Relaxed structures: Ba2AgSi

The outermost plane of Ag on both faces of a (11-20) film of Ba2AgSi was replaced by Cu, Zn or Au. The film has 16 atoms in its cell. They relaxed, at the in-plane lattice that an earlier step gave it.

A (11-20) film of Ba2AgSi, about 9 Å thick (on the ordered crystal's own axes), relaxed in PBEsol:
16
Lattice="9.012 0 0 -2.3134 7.5625 0 0 0 19.8468" pbc="T T F"
Ba 3.886 2.66 6.493
Ba 7.696 3.769 6.533
Si 5.068 5.638 6.595
Ag 6.626 0.456 6.713
Ba 0.01 0.034 8.834
Si 6.13 1.94 8.754
Ba 2.573 6.286 8.807
Ag 5.41 4.441 8.876
Ag 6.567 0.66 10.971
Ba 3.729 2.505 11.039
Ba -1.147 3.815 11.013
Si 4.973 5.721 11.093
Ag 5.47 4.238 13.133
Si 6.225 1.856 13.252
Ba 6.54 7.55 13.314
Ba 2.729 6.442 13.354

A (11-20) film of Ba2AgSi, about 9 Å thick (on the ordered crystal's own axes), relaxed in r2SCAN:
16
Lattice="9.012 0 0 -2.3134 7.5625 0 0 0 19.8468" pbc="T T F"
Ba 3.85 2.656 6.392
Ba 7.738 3.774 6.438
Si 5.085 5.627 6.503
Ag 6.627 0.441 6.663
Si 6.118 1.944 8.716
Ba 0.017 0.052 8.82
Ag 5.407 4.452 8.84
Ba 2.557 6.278 8.792
Ag 6.564 0.671 11.006
Ba -1.139 3.833 11.027
Ba 3.714 2.497 11.055
Si 4.961 5.725 11.13
Ag 5.47 4.223 13.184
Si 6.242 1.846 13.343
Ba 6.581 7.555 13.409
Ba 2.693 6.437 13.455

A (11-20) film of Ba2AgSi, about 9 Å thick (on the ordered crystal's own axes), with Cu for the outermost Ag, spin-polarized, relaxed in PBEsol:
16
Lattice="9.012 0 0 -2.3134 7.5625 0 0 0 19.8606" pbc="T T F"
Ba 3.905 2.692 6.51
Ba 7.671 3.748 6.556
Si 5.037 5.751 6.66
Cu 6.646 0.404 6.975
Si 6.136 1.894 8.733
Ba 2.566 6.271 8.83
Ba 0.022 0.035 8.856
Ag 5.418 4.428 8.877
Ag 6.575 0.647 10.984
Ba 3.723 2.49 11.03
Ba -1.135 3.816 11.005
Si 4.979 5.676 11.128
Cu 5.489 4.186 12.886
Si 6.194 1.969 13.201
Ba 6.514 7.529 13.305
Ba 2.748 6.474 13.351

A (11-20) film of Ba2AgSi, about 9 Å thick (on the ordered crystal's own axes), with Cu for the outermost Ag, spin-polarized, relaxed in r2SCAN:
16
Lattice="9.012 0 0 -2.3134 7.5625 0 0 0 19.8606" pbc="T T F"
Ba 3.92 2.648 6.382
Ba 7.723 3.87 6.5
Si 4.995 5.737 6.562
Cu 6.638 0.384 6.931
Si 6.136 1.893 8.675
Ba 0.041 0.033 8.82
Ba 2.546 6.236 8.82
Ag 5.401 4.423 8.854
Ag 6.557 0.642 11.006
Ba 3.703 2.455 11.04
Ba -1.116 3.814 11.041
Si 4.979 5.674 11.186
Cu 5.481 4.165 12.93
Si 6.152 1.955 13.299
Ba 8.88 0.089 13.361
Ba 2.763 6.43 13.478

A (11-20) film of Ba2AgSi, about 9 Å thick (on the ordered crystal's own axes), with Zn for the outermost Ag, relaxed in PBEsol:
16
Lattice="9.012 0 0 -2.3134 7.5625 0 0 0 19.8606" pbc="T T F"
Ba 3.875 2.694 6.507
Ba 7.678 3.818 6.55
Si 5.004 5.731 6.693
Zn 6.626 0.446 6.785
Si 6.157 1.889 8.735
Ba 0.103 0.023 8.858
Ag 5.436 4.41 8.915
Ba 2.522 6.213 8.869
Ag 6.593 0.629 10.946
Ba 3.678 2.432 10.992
Ba -1.054 3.804 11.003
Si 5 5.67 11.126
Zn 5.469 4.227 13.076
Si 6.161 1.95 13.168
Ba 8.835 0.037 13.31
Ba 2.718 6.475 13.354

A (11-20) film of Ba2AgSi, about 9 Å thick (on the ordered crystal's own axes), with Zn for the outermost Ag, relaxed in r2SCAN:
16
Lattice="9.012 0 0 -2.3134 7.5625 0 0 0 19.8606" pbc="T T F"
Ba 3.865 2.683 6.373
Ba 7.702 3.826 6.435
Si 5.018 5.741 6.601
Zn 6.617 0.443 6.695
Si 6.155 1.873 8.683
Ba 0.084 0.041 8.84
Ba 2.529 6.212 8.842
Ag 5.43 4.406 8.87
Ag 6.587 0.624 10.99
Ba 3.686 2.43 11.018
Ba -1.072 3.822 11.021
Si 4.998 5.655 11.178
Zn 5.461 4.224 13.166
Si 6.174 1.959 13.26
Ba 8.858 0.045 13.426
Ba 2.709 6.464 13.488

A (11-20) film of Ba2AgSi, about 9 Å thick (on the ordered crystal's own axes), with Au for the outermost Ag, relaxed in PBEsol:
16
Lattice="9.012 0 0 -2.3134 7.5625 0 0 0 19.8606" pbc="T T F"
Ba 3.934 2.621 6.48
Ba 7.683 3.695 6.524
Si 5.059 5.675 6.567
Au 6.63 0.445 6.833
Si 6.122 1.966 8.793
Ba 2.543 6.293 8.825
Ba 0.027 0.059 8.853
Ag 5.404 4.47 8.851
Ag 6.56 0.689 11.01
Ba 3.699 2.512 11.036
Ba -1.13 3.841 11.008
Si 4.965 5.747 11.068
Au 5.473 4.226 13.028
Si 6.215 1.894 13.294
Ba 6.527 7.476 13.337
Ba 2.777 6.402 13.38

A (11-20) film of Ba2AgSi, about 9 Å thick (on the ordered crystal's own axes), with Au for the outermost Ag, relaxed in r2SCAN:
16
Lattice="9.012 0 0 -2.3134 7.5625 0 0 0 19.8606" pbc="T T F"
Ba 3.9 2.616 6.382
Ba 7.72 3.692 6.427
Si 5.077 5.678 6.471
Au 6.631 0.432 6.786
Ba 0.034 0.078 8.844
Si 6.107 1.967 8.752
Ag 5.401 4.481 8.812
Ba 2.53 6.281 8.811
Ag 6.558 0.7 11.048
Ba 3.687 2.5 11.049
Ba -1.122 3.859 11.017
Si 4.95 5.748 11.109
Au 5.474 4.213 13.074
Si 6.234 1.896 13.389
Ba 6.563 7.473 13.433
Ba 2.743 6.397 13.479
